Relaxed surfaces of Zr3Mg2N5 (P63/mmc)

Miller indices refer to the conventional cell with roughly a = 3.2 Å, c = 52.3 Å. A slab's termination, or an adsorbate's site, needn't be the most stable one. Unless it was free, the lattice is the bulk crystal's, which may come from another functional.

A (0001) slab (16 Mg, 40 N and 24 Zr atoms), relaxed in r2SCAN with the first 41 atoms held:
80
Lattice="3.2136 0 0 0 5.566 0 0 0 66.7933" pbc="T T F"
Mg 0 0.096 6.603
N 1.607 4.725 7.488
N 0 1.798 7.688
Zr 0 3.618 8.668
Zr 1.607 0.934 8.909
N 0 0 10.027
N 1.607 2.783 10.027
Mg 0 1.855 11.371
Mg 1.607 4.638 11.371
N 1.607 0.928 12.709
N 0 3.711 12.709
Zr 0 0 13.933
Zr 1.607 2.783 13.933
N 0 1.855 15.156
N 1.607 4.638 15.156
Mg 1.607 0.928 16.495
Mg 0 3.711 16.495
N 0 0 17.838
N 1.607 2.783 17.838
Zr 0 1.855 19.059
Zr 1.607 4.638 19.059
N 1.607 0.928 20.287
N 0 3.711 20.287
Mg 0 0 21.615
Mg 1.607 2.783 21.615
N 0 1.855 22.965
N 1.607 4.638 22.965
Zr 1.607 0.928 24.187
Zr 0 3.711 24.187
N 0 0 25.458
N 1.607 2.783 25.458
Zr 0 1.855 26.881
Zr 1.607 4.638 26.881
N 0 0 28.304
N 1.607 2.783 28.304
Zr 1.607 0.928 29.575
Zr 0 3.711 29.575
N 0 1.855 30.797
N 1.607 4.638 30.797
Mg 0 0 32.147
Mg 1.607 2.783 32.147
N 1.607 0.928 33.473
N 0 3.711 33.473
Zr 0 1.855 34.702
Zr 1.607 4.638 34.702
N 0 0 35.921
N 1.607 2.783 35.921
Mg 1.607 0.927 37.268
Mg 0 3.71 37.268
N 0 1.855 38.604
N 1.607 4.638 38.604
Zr 0 0 39.829
Zr 1.607 2.783 39.829
N 1.607 0.927 41.05
N 0 3.71 41.05
Mg 0 1.855 42.394
Mg 1.607 4.638 42.394
N 0 0 43.732
N 1.607 2.782 43.732
Zr 1.607 0.927 44.957
Zr 0 3.71 44.956
N 0 1.855 46.178
N 1.607 4.638 46.178
Mg 0 0 47.517
Mg 1.607 2.783 47.518
N 1.607 0.926 48.855
N 0 3.71 48.858
Zr 0 1.855 50.086
Zr 1.607 4.639 50.087
N 0 0 51.361
N 1.607 2.784 51.357
Zr 1.607 0.92 52.763
Zr 0 3.718 52.783
N 1.607 2.825 54.164
N 0 5.535 54.213
Zr 0 1.838 55.402
Zr 1.607 4.696 55.658
N 1.607 1 56.558
N 0 3.621 56.753
Mg 1.607 2.658 57.809

A (0001) slab (16 Mg, 40 N and 24 Zr atoms), relaxed in r2SCAN with the first 41 atoms held:
80
Lattice="3.2136 0 0 0 5.566 0 0 0 66.7933" pbc="T T F"
Mg 1.607 2.663 6.47
N 0 3.624 7.532
N 1.607 0.986 7.711
Zr 1.607 4.69 8.637
Zr 0 1.831 8.862
N 0 0 10.092
N 1.607 2.783 10.092
Zr 1.607 0.928 11.516
Zr 0 3.711 11.516
N 0 0 12.939
N 1.607 2.783 12.939
Zr 0 1.855 14.21
Zr 1.607 4.638 14.21
N 1.607 0.928 15.432
N 0 3.711 15.432
Mg 0 0 16.781
Mg 1.607 2.783 16.781
N 0 1.855 18.11
N 1.607 4.638 18.11
Zr 1.607 0.928 19.338
Zr 0 3.711 19.338
N 0 0 20.558
N 1.607 2.783 20.558
Mg 0 1.855 21.902
Mg 1.607 4.638 21.902
N 1.607 0.928 23.24
N 0 3.711 23.24
Zr 0 0 24.464
Zr 1.607 2.783 24.464
N 0 1.855 25.688
N 1.607 4.638 25.688
Mg 1.607 0.928 27.026
Mg 0 3.711 27.026
N 0 0 28.369
N 1.607 2.783 28.369
Zr 0 1.855 29.59
Zr 1.607 4.638 29.59
N 1.607 0.928 30.818
N 0 3.711 30.818
Mg 0 0 32.147
Mg 1.607 2.783 32.147
N 0 1.855 33.496
N 1.607 4.638 33.496
Zr 1.607 0.928 34.718
Zr 0 3.711 34.718
N 0 0 35.99
N 1.607 2.783 35.99
Zr 0 1.855 37.41
Zr 1.607 4.638 37.41
N 0 0 38.832
N 1.607 2.783 38.832
Zr 1.607 0.928 40.112
Zr 0 3.711 40.112
N 0 1.855 41.319
N 1.607 4.638 41.319
Mg 0 0 42.695
Mg 1.607 2.783 42.695
N 1.607 0.928 43.999
N 0 3.711 43.999
Zr 0 1.855 45.245
Zr 1.607 4.639 45.243
N 1.607 2.784 46.445
N 0 5.565 46.445
Mg 1.607 0.925 47.822
Mg 0 3.713 47.818
N 0 1.853 49.124
N 1.607 4.641 49.133
Zr 1.607 2.783 50.36
Zr 0 5.565 50.385
N 1.607 0.94 51.571
N 0 3.698 51.575
Mg 0 1.876 52.916
Mg 1.607 4.605 52.983
N 0 5.538 54.207
N 1.607 2.82 54.311
Zr 1.607 0.922 55.368
Zr 0 3.61 55.658
N 0 1.775 56.585
N 1.607 4.733 56.811
Mg 0 0.105 57.709

A (0001) slab with H added as an adsorbate (1 H, 32 Mg, 80 N and 48 Zr atoms), relaxed in r2SCAN with the first 82 atoms held:
161
Lattice="3.2136 5.566 0 -3.2136 5.566 0 0 0 66.7933" pbc="T T F"
Mg 0 0.096 6.603
Mg 0 5.662 6.603
N -1.607 4.725 7.488
N 1.607 4.725 7.488
N 0 1.798 7.688
N 0 7.364 7.688
Zr 0 3.618 8.668
Zr 0 9.184 8.668
Zr -1.607 6.5 8.909
Zr 1.607 6.5 8.909
N 0 0 10.027
N -1.607 2.783 10.027
N 1.607 2.783 10.027
N 0 5.566 10.027
Mg 0 1.855 11.371
Mg -1.607 4.638 11.371
Mg 1.607 4.638 11.371
Mg 0 7.421 11.371
N 0 3.711 12.709
N -1.607 6.494 12.709
N 1.607 6.494 12.709
N 0 9.277 12.709
Zr 0 0 13.933
Zr -1.607 2.783 13.933
Zr 1.607 2.783 13.933
Zr 0 5.566 13.933
N 0 1.855 15.156
N -1.607 4.638 15.156
N 1.607 4.638 15.156
N 0 7.421 15.156
Mg 0 3.711 16.495
Mg -1.607 6.494 16.495
Mg 1.607 6.494 16.495
Mg 0 9.277 16.495
N 0 0 17.838
N -1.607 2.783 17.838
N 1.607 2.783 17.838
N 0 5.566 17.838
Zr 0 1.855 19.059
Zr -1.607 4.638 19.059
Zr 1.607 4.638 19.059
Zr 0 7.421 19.059
N 0 3.711 20.287
N -1.607 6.494 20.287
N 1.607 6.494 20.287
N 0 9.277 20.287
Mg 0 0 21.615
Mg -1.607 2.783 21.615
Mg 1.607 2.783 21.615
Mg 0 5.566 21.615
N 0 1.855 22.965
N -1.607 4.638 22.965
N 1.607 4.638 22.965
N 0 7.421 22.965
Zr 0 3.711 24.187
Zr -1.607 6.494 24.187
Zr 1.607 6.494 24.187
Zr 0 9.277 24.187
N 0 0 25.458
N -1.607 2.783 25.458
N 1.607 2.783 25.458
N 0 5.566 25.458
Zr 0 1.855 26.881
Zr -1.607 4.638 26.881
Zr 1.607 4.638 26.881
Zr 0 7.421 26.881
N 0 0 28.304
N -1.607 2.783 28.304
N 1.607 2.783 28.304
N 0 5.566 28.304
Zr 0 3.711 29.575
Zr -1.607 6.494 29.575
Zr 1.607 6.494 29.575
Zr 0 9.277 29.575
N 0 1.855 30.797
N -1.607 4.638 30.797
N 1.607 4.638 30.797
N 0 7.421 30.797
Mg 0 0 32.147
Mg -1.607 2.783 32.147
Mg 1.607 2.783 32.147
Mg 0 5.566 32.147
N 0 3.715 33.473
N -1.607 6.498 33.473
N 1.607 6.498 33.473
N 0 9.281 33.473
Zr 0 1.862 34.702
Zr -1.607 4.645 34.702
Zr 1.607 4.645 34.702
Zr 0 7.428 34.702
N 0 0.008 35.921
N -1.607 2.791 35.921
N 1.607 2.791 35.921
N 0 5.574 35.921
Mg 0 3.723 37.266
Mg -1.607 6.506 37.266
Mg 1.607 6.506 37.266
Mg 0 9.289 37.266
N 0 1.871 38.602
N -1.607 4.654 38.602
N 1.607 4.654 38.602
N 0 7.437 38.602
Zr 0 0.017 39.827
Zr -1.607 2.8 39.827
Zr 1.607 2.8 39.827
Zr 0 5.583 39.827
N 0 3.73 41.047
N -1.607 6.513 41.047
N 1.607 6.513 41.047
N 0 9.296 41.047
Mg 0 1.878 42.391
Mg -1.607 4.661 42.391
Mg 1.607 4.661 42.391
Mg 0 7.444 42.391
N 0 0.025 43.729
N -1.607 2.809 43.729
N 1.607 2.809 43.729
N 0 5.592 43.729
Zr 0 3.737 44.953
Zr -1.607 6.521 44.953
Zr 1.607 6.521 44.953
Zr 0 9.303 44.952
N 0 1.883 46.174
N -1.607 4.666 46.175
N 1.607 4.666 46.175
N 0 7.449 46.175
Mg 0 0.029 47.513
Mg -1.607 2.814 47.512
Mg 1.607 2.814 47.512
Mg 0 5.595 47.512
N 0 3.742 48.85
N -1.607 6.525 48.851
N 1.607 6.525 48.851
N 0 9.308 48.854
Zr 0 1.888 50.079
Zr -1.606 4.671 50.083
Zr 1.606 4.671 50.083
Zr 0 7.454 50.08
N 0 0.032 51.357
N -1.607 2.817 51.352
N 1.607 2.817 51.352
N 0 5.598 51.36
Zr 0 3.752 52.768
Zr -1.602 6.522 52.755
Zr 1.602 6.522 52.755
Zr 0 9.314 52.782
N -1.622 2.858 54.157
N 1.622 2.858 54.157
N 0 5.575 54.219
N 0 11.125 54.203
Zr 0 1.878 55.357
Zr 0 7.445 55.472
Zr -1.609 4.73 55.651
Zr 1.609 4.73 55.651
N 0 3.689 56.636
N -1.628 6.604 56.556
N 1.628 6.604 56.556
N 0 9.198 56.818
Mg -1.443 2.68 57.831
Mg 1.443 2.68 57.831
H 0 2.488 59.117

A (0001) slab with H added as an adsorbate (1 H, 32 Mg, 80 N and 48 Zr atoms), relaxed in r2SCAN with the first 82 atoms held:
161
Lattice="3.2136 5.566 0 -3.2136 5.566 0 0 0 66.7933" pbc="T T F"
Mg 0 0.096 6.603
Mg 0 5.662 6.603
N -1.607 4.725 7.488
N 1.607 4.725 7.488
N 0 1.798 7.688
N 0 7.364 7.688
Zr 0 3.618 8.668
Zr 0 9.184 8.668
Zr -1.607 6.5 8.909
Zr 1.607 6.5 8.909
N 0 0 10.027
N -1.607 2.783 10.027
N 1.607 2.783 10.027
N 0 5.566 10.027
Mg 0 1.855 11.371
Mg -1.607 4.638 11.371
Mg 1.607 4.638 11.371
Mg 0 7.421 11.371
N 0 3.711 12.709
N -1.607 6.494 12.709
N 1.607 6.494 12.709
N 0 9.277 12.709
Zr 0 0 13.933
Zr -1.607 2.783 13.933
Zr 1.607 2.783 13.933
Zr 0 5.566 13.933
N 0 1.855 15.156
N -1.607 4.638 15.156
N 1.607 4.638 15.156
N 0 7.421 15.156
Mg 0 3.711 16.495
Mg -1.607 6.494 16.495
Mg 1.607 6.494 16.495
Mg 0 9.277 16.495
N 0 0 17.838
N -1.607 2.783 17.838
N 1.607 2.783 17.838
N 0 5.566 17.838
Zr 0 1.855 19.059
Zr -1.607 4.638 19.059
Zr 1.607 4.638 19.059
Zr 0 7.421 19.059
N 0 3.711 20.287
N -1.607 6.494 20.287
N 1.607 6.494 20.287
N 0 9.277 20.287
Mg 0 0 21.615
Mg -1.607 2.783 21.615
Mg 1.607 2.783 21.615
Mg 0 5.566 21.615
N 0 1.855 22.965
N -1.607 4.638 22.965
N 1.607 4.638 22.965
N 0 7.421 22.965
Zr 0 3.711 24.187
Zr -1.607 6.494 24.187
Zr 1.607 6.494 24.187
Zr 0 9.277 24.187
N 0 0 25.458
N -1.607 2.783 25.458
N 1.607 2.783 25.458
N 0 5.566 25.458
Zr 0 1.855 26.881
Zr -1.607 4.638 26.881
Zr 1.607 4.638 26.881
Zr 0 7.421 26.881
N 0 0 28.304
N -1.607 2.783 28.304
N 1.607 2.783 28.304
N 0 5.566 28.304
Zr 0 3.711 29.575
Zr -1.607 6.494 29.575
Zr 1.607 6.494 29.575
Zr 0 9.277 29.575
N 0 1.855 30.797
N -1.607 4.638 30.797
N 1.607 4.638 30.797
N 0 7.421 30.797
Mg 0 0 32.147
Mg -1.607 2.783 32.147
Mg 1.607 2.783 32.147
Mg 0 5.566 32.147
N 0 3.711 33.475
N -1.607 6.494 33.475
N 1.607 6.494 33.475
N 0 9.277 33.475
Zr 0 1.856 34.704
Zr -1.607 4.639 34.704
Zr 1.607 4.639 34.704
Zr 0 7.422 34.704
N 0 0.001 35.923
N -1.607 2.784 35.923
N 1.607 2.784 35.923
N 0 5.567 35.923
Mg 0 3.71 37.27
Mg -1.607 6.493 37.27
Mg 1.607 6.493 37.27
Mg 0 9.276 37.27
N 0 1.857 38.607
N -1.607 4.64 38.607
N 1.607 4.64 38.607
N 0 7.423 38.607
Zr 0 0.002 39.833
Zr -1.607 2.785 39.833
Zr 1.607 2.785 39.833
Zr 0 5.568 39.833
N 0 3.713 41.053
N -1.607 6.496 41.053
N 1.607 6.496 41.053
N 0 9.279 41.053
Mg 0 1.859 42.398
Mg -1.607 4.642 42.398
Mg 1.607 4.642 42.398
Mg 0 7.425 42.398
N 0 0.004 43.738
N -1.607 2.787 43.738
N 1.607 2.787 43.738
N 0 5.57 43.738
Zr 0 3.715 44.962
Zr -1.607 6.498 44.962
Zr 1.607 6.498 44.962
Zr 0 9.281 44.962
N 0 1.86 46.184
N -1.607 4.643 46.184
N 1.607 4.643 46.185
N 0 7.426 46.184
Mg 0 0.006 47.523
Mg -1.607 2.79 47.523
Mg 1.607 2.791 47.523
Mg 0 5.572 47.523
N 0 3.717 48.864
N -1.607 6.5 48.862
N 1.607 6.5 48.862
N 0 9.283 48.864
Zr 0 1.862 50.092
Zr -1.607 4.645 50.095
Zr 1.607 4.645 50.096
Zr 0 7.428 50.092
N -0.001 0.005 51.372
N -1.607 2.79 51.364
N 1.607 2.791 51.365
N 0.001 5.571 51.372
Zr 0.001 3.723 52.788
Zr -1.607 6.495 52.766
Zr 1.607 6.494 52.772
Zr -0.001 9.289 52.788
N -1.607 2.828 54.162
N 1.607 2.836 54.176
N 0.008 5.539 54.228
N -0.008 11.105 54.228
Zr 0.008 1.851 55.424
Zr -0.008 7.417 55.424
Zr -1.607 4.711 55.632
Zr 1.607 4.701 55.705
N -1.607 6.57 56.534
N 1.607 6.585 56.595
N -0.009 3.63 56.747
N 0.009 9.196 56.747
Mg 1.607 8.272 57.775
Mg -1.607 8.204 57.893
H -1.607 8.061 59.627
